Relaxed structures from a DFT study of these cases:
- atomic B on the Ir(111) surface; 1.7 B atoms/nm²
- subsurface interstitial B under the Ir(111) surface; 1.7 B atoms/nm²
- inward diffusion of B at the Ir(111) surface; 1.7 B atoms/nm²
- outward diffusion of B at the Ir(111) surface; 1.7 B atoms/nm²
- the transition state for diffusion of B into the Ir(111) surface; 1.7 B atoms/nm²

They can include metastable forms, forms that only their symmetry keeps from distorting, and reference structures, such as a clean host or a free molecule. Many lattices were held, and may come from another functional. Learned potentials proposed many of the starting structures, and made any amorphous part.

A slab (1 B and 54 Ir atoms), relaxed in rev-vdW-DF2 with the first 18 atoms held:
55
Lattice="8.1915 0 0 -4.0958 7.0941 0 0 0 24.6" pbc="T T F"
Ir 1.365 0.788 5.5
Ir 4.096 0.788 5.5
Ir 6.826 0.788 5.5
Ir 0 3.153 5.5
Ir 2.731 3.153 5.5
Ir 5.461 3.153 5.5
Ir -1.365 5.518 5.5
Ir 1.365 5.518 5.5
Ir 4.096 5.518 5.5
Ir 0 0 7.73
Ir 2.731 0 7.73
Ir 5.461 0 7.73
Ir -1.365 2.365 7.73
Ir 1.365 2.365 7.73
Ir 4.096 2.365 7.73
Ir -2.73 4.729 7.73
Ir 0 4.729 7.73
Ir 2.73 4.729 7.73
Ir 0 1.579 9.936
Ir 2.73 1.577 9.934
Ir 5.461 1.577 9.934
Ir -1.364 3.94 9.935
Ir 1.363 3.94 9.936
Ir 4.095 3.937 9.945
Ir -2.727 6.308 9.945
Ir 0 6.305 9.934
Ir 2.726 6.308 9.945
Ir 4.095 5.518 12.13
Ir 1.366 0.792 12.173
Ir 4.095 0.788 12.166
Ir 6.824 0.791 12.173
Ir 2.727 3.149 12.174
Ir 5.462 3.15 12.173
Ir -0.001 3.153 12.178
Ir -1.363 5.518 12.173
Ir 1.361 5.518 12.173
Ir -1.355 2.371 14.403
Ir 1.351 2.371 14.403
Ir 4.094 2.37 14.389
Ir -0.002 4.715 14.403
Ir 2.734 4.732 14.359
Ir 5.454 4.732 14.358
Ir -1.371 7.091 14.389
Ir 1.369 7.091 14.389
Ir 4.094 7.088 14.359
Ir 2.757 1.56 16.566
Ir 5.432 1.56 16.567
Ir 4.094 3.94 16.552
Ir -2.73 6.307 16.552
Ir -0.002 6.339 16.566
Ir 2.727 6.307 16.553
Ir -0.002 1.492 16.665
Ir -1.441 3.983 16.665
Ir 1.437 3.983 16.665
B -0.001 3.153 17.821

A slab (1 B and 54 Ir atoms), relaxed in rev-vdW-DF2 with the first 18 atoms held:
55
Lattice="8.1915 0 0 -4.0958 7.0941 0 0 0 24.6" pbc="T T F"
Ir 1.365 0.788 5.5
Ir 4.096 0.788 5.5
Ir 6.826 0.788 5.5
Ir 0 3.153 5.5
Ir 2.731 3.153 5.5
Ir 5.461 3.153 5.5
Ir -1.365 5.518 5.5
Ir 1.365 5.518 5.5
Ir 4.096 5.518 5.5
Ir 0 0 7.73
Ir 2.731 0 7.73
Ir 5.461 0 7.73
Ir -1.365 2.365 7.73
Ir 1.365 2.365 7.73
Ir 4.096 2.365 7.73
Ir -2.73 4.729 7.73
Ir 0 4.729 7.73
Ir 2.73 4.729 7.73
Ir 0.002 1.58 9.936
Ir 2.731 1.573 9.938
Ir 5.459 1.58 9.936
Ir -1.365 3.937 9.939
Ir 1.365 3.936 9.937
Ir 4.096 3.937 9.937
Ir -2.728 6.307 9.937
Ir -0.003 6.307 9.937
Ir 2.73 6.315 9.939
Ir 1.376 5.528 12.139
Ir 4.085 5.529 12.139
Ir 1.364 0.786 12.176
Ir 4.098 0.786 12.177
Ir 6.827 0.788 12.178
Ir 0.005 3.156 12.175
Ir 2.732 3.152 12.178
Ir 5.456 3.157 12.175
Ir -1.365 5.525 12.168
Ir 2.73 0 14.375
Ir 1.359 2.356 14.414
Ir 4.101 2.356 14.414
Ir 6.825 2.358 14.378
Ir 0.022 4.7 14.375
Ir 2.73 4.725 14.379
Ir 5.438 4.701 14.375
Ir 1.38 7.085 14.396
Ir 4.079 7.087 14.396
B -1.366 4.84 15.962
Ir 2.729 1.53 16.584
Ir 0.035 1.57 16.596
Ir 5.42 1.567 16.595
Ir 1.351 3.914 16.616
Ir 4.11 3.914 16.617
Ir 2.73 6.242 16.573
Ir -2.792 6.343 16.628
Ir 0.06 6.341 16.628
Ir -1.371 3.545 17.415

A slab (1 B and 54 Ir atoms), relaxed in rev-vdW-DF2 with the first 18 atoms held:
55
Lattice="8.1915 0 0 -4.0958 7.0941 0 0 0 24.6" pbc="T T F"
Ir 1.365 0.788 5.5
Ir 4.096 0.788 5.5
Ir 6.826 0.788 5.5
Ir 0 3.153 5.5
Ir 2.731 3.153 5.5
Ir 5.461 3.153 5.5
Ir -1.365 5.518 5.5
Ir 1.365 5.518 5.5
Ir 4.096 5.518 5.5
Ir 0 0 7.73
Ir 2.731 0 7.73
Ir 5.461 0 7.73
Ir -1.365 2.365 7.73
Ir 1.365 2.365 7.73
Ir 4.096 2.365 7.73
Ir -2.73 4.729 7.73
Ir 0 4.729 7.73
Ir 2.73 4.729 7.73
Ir -0.002 1.573 9.936
Ir 2.733 1.575 9.94
Ir 5.46 1.576 9.937
Ir -1.378 3.948 9.944
Ir 1.367 3.945 9.936
Ir 4.089 3.941 9.933
Ir -2.734 6.312 9.933
Ir 0 6.307 9.937
Ir 2.733 6.305 9.938
Ir -0.01 3.159 12.125
Ir 1.361 0.787 12.176
Ir 4.099 0.786 12.178
Ir 6.832 0.786 12.178
Ir 5.464 3.149 12.167
Ir 2.73 3.157 12.176
Ir -1.361 5.517 12.167
Ir 1.37 5.514 12.177
Ir 4.104 5.513 12.172
Ir 5.458 0.001 14.417
Ir 1.392 2.349 14.376
Ir -1.361 2.37 14.361
Ir 4.104 2.356 14.383
Ir -2.715 4.72 14.401
Ir -0.003 4.723 14.361
Ir 2.754 4.722 14.399
Ir -4.078 7.077 14.399
Ir -1.354 7.091 14.384
B 2.064 1.961 16.272
Ir -0.073 1.548 16.579
Ir 5.48 1.591 16.599
Ir -1.317 3.914 16.557
Ir 4.089 3.924 16.616
Ir 1.353 4.02 16.579
Ir -2.72 6.318 16.615
Ir -0.003 6.284 16.6
Ir 2.79 6.271 16.588
Ir 3.207 1.304 17.644

A slab (1 B and 54 Ir atoms), relaxed in rev-vdW-DF2 with the first 18 atoms held:
55
Lattice="8.1915 0 0 -4.0958 7.0941 0 0 0 24.6" pbc="T T F"
Ir 1.365 0.788 5.5
Ir 4.096 0.788 5.5
Ir 6.826 0.788 5.5
Ir 0 3.153 5.5
Ir 2.731 3.153 5.5
Ir 5.461 3.153 5.5
Ir -1.365 5.518 5.5
Ir 1.365 5.518 5.5
Ir 4.096 5.518 5.5
Ir 0 0 7.73
Ir 2.731 0 7.73
Ir 5.461 0 7.73
Ir -1.365 2.365 7.73
Ir 1.365 2.365 7.73
Ir 4.096 2.365 7.73
Ir -2.73 4.729 7.73
Ir 0 4.729 7.73
Ir 2.73 4.729 7.73
Ir 0.001 1.577 9.936
Ir 2.729 1.577 9.936
Ir 5.461 1.575 9.935
Ir -1.363 3.94 9.943
Ir 1.365 3.94 9.936
Ir 4.093 3.94 9.943
Ir -2.731 6.309 9.943
Ir 0.001 6.307 9.935
Ir 2.729 6.307 9.935
Ir 1.365 0.787 12.172
Ir 4.097 0.787 12.169
Ir 6.824 0.788 12.169
Ir -0.001 3.154 12.172
Ir 2.731 3.153 12.172
Ir 5.461 3.153 12.167
Ir -1.366 5.518 12.167
Ir 1.365 5.52 12.169
Ir 4.095 5.518 12.166
Ir 0.007 0.01 14.387
Ir 2.721 0.01 14.388
Ir 5.46 0.001 14.385
Ir -1.354 2.367 14.388
Ir 1.365 2.365 14.388
Ir 4.082 2.367 14.388
Ir 0.003 4.718 14.388
Ir 2.725 4.718 14.387
Ir 5.46 4.73 14.381
Ir -0.094 1.523 16.626
Ir 2.822 1.523 16.628
Ir 5.46 1.595 16.569
Ir -1.391 3.956 16.56
Ir 1.364 4.05 16.626
Ir 4.12 3.956 16.561
Ir -2.732 6.277 16.561
Ir -0.017 6.297 16.569
Ir 2.745 6.297 16.569
B 1.362 2.366 17.743

A slab (1 B and 54 Ir atoms), relaxed in rev-vdW-DF2 with the first 18 atoms held:
55
Lattice="8.1915 0 0 -4.0958 7.0941 0 0 0 24.6" pbc="T T F"
Ir 1.365 0.788 5.5
Ir 4.096 0.788 5.5
Ir 6.826 0.788 5.5
Ir 0 3.153 5.5
Ir 2.731 3.153 5.5
Ir 5.461 3.153 5.5
Ir -1.365 5.518 5.5
Ir 1.365 5.518 5.5
Ir 4.096 5.518 5.5
Ir 0 0 7.73
Ir 2.731 0 7.73
Ir 5.461 0 7.73
Ir -1.365 2.365 7.73
Ir 1.365 2.365 7.73
Ir 4.096 2.365 7.73
Ir -2.73 4.729 7.73
Ir 0 4.729 7.73
Ir 2.73 4.729 7.73
Ir 0 1.577 9.923
Ir 2.731 1.581 9.936
Ir 5.461 1.581 9.936
Ir -1.369 3.939 9.936
Ir 1.37 3.939 9.936
Ir 4.096 3.941 9.936
Ir -2.734 6.303 9.936
Ir 0 6.306 9.938
Ir 2.734 6.303 9.936
Ir 1.45 0.739 12.121
Ir 6.743 0.74 12.12
Ir 0 3.25 12.12
Ir 4.096 0.792 12.198
Ir 2.745 3.161 12.191
Ir 5.447 3.161 12.191
Ir -1.368 5.515 12.198
Ir 1.369 5.516 12.198
Ir 4.096 5.501 12.191
B 0 1.577 13.332
Ir 4.096 2.355 14.427
Ir -2.722 4.734 14.427
Ir 0.002 4.737 14.439
Ir 2.722 4.735 14.426
Ir -1.356 7.089 14.44
Ir 1.36 7.09 14.439
Ir 1.456 2.415 14.538
Ir 6.736 2.417 14.537
Ir 4.098 6.99 14.538
Ir 4.094 3.943 16.622
Ir 0 6.307 16.649
Ir 0 1.577 16.66
Ir 2.75 1.555 16.659
Ir 5.446 1.556 16.658
Ir -1.354 3.965 16.658
Ir 1.357 3.963 16.659
Ir -2.703 6.299 16.659
Ir 2.707 6.3 16.659

A slab (1 B and 54 Ir atoms), relaxed in rev-vdW-DF2 with the first 18 atoms held:
55
Lattice="8.1915 0 0 -4.0958 7.0941 0 0 0 24.6" pbc="T T F"
Ir 1.365 0.788 5.5
Ir 4.096 0.788 5.5
Ir 6.826 0.788 5.5
Ir 0 3.153 5.5
Ir 2.731 3.153 5.5
Ir 5.461 3.153 5.5
Ir -1.365 5.518 5.5
Ir 1.365 5.518 5.5
Ir 4.096 5.518 5.5
Ir 0 0 7.73
Ir 2.731 0 7.73
Ir 5.461 0 7.73
Ir -1.365 2.365 7.73
Ir 1.365 2.365 7.73
Ir 4.096 2.365 7.73
Ir -2.73 4.729 7.73
Ir 0 4.729 7.73
Ir 2.73 4.729 7.73
Ir 0.002 1.577 9.932
Ir 2.731 1.575 9.942
Ir 5.459 1.577 9.932
Ir -1.365 3.942 9.938
Ir 1.365 3.941 9.942
Ir 4.097 3.941 9.943
Ir -2.729 6.305 9.938
Ir -0.002 6.305 9.938
Ir 2.731 6.304 9.932
Ir 1.371 0.797 12.164
Ir 4.09 0.796 12.164
Ir 6.826 0.788 12.153
Ir 0.011 3.153 12.163
Ir 2.731 3.152 12.204
Ir 5.451 3.153 12.164
Ir -1.365 5.518 12.174
Ir 1.37 5.508 12.164
Ir 4.091 5.508 12.164
Ir -1.365 2.43 14.33
Ir -4.039 7.06 14.333
Ir 1.308 7.06 14.331
Ir 2.731 0 14.417
Ir 1.363 2.362 14.422
Ir 4.099 2.362 14.423
Ir 0.001 4.728 14.415
Ir 2.731 4.731 14.421
Ir 5.461 4.728 14.416
B 6.825 0.789 15.68
Ir 2.731 1.528 16.592
Ir -1.365 3.915 16.596
Ir 1.324 3.965 16.591
Ir 4.137 3.964 16.59
Ir -2.75 6.316 16.597
Ir 0.023 6.318 16.598
Ir 0.136 1.653 16.805
Ir 5.326 1.654 16.807
Ir 2.731 6.149 16.803
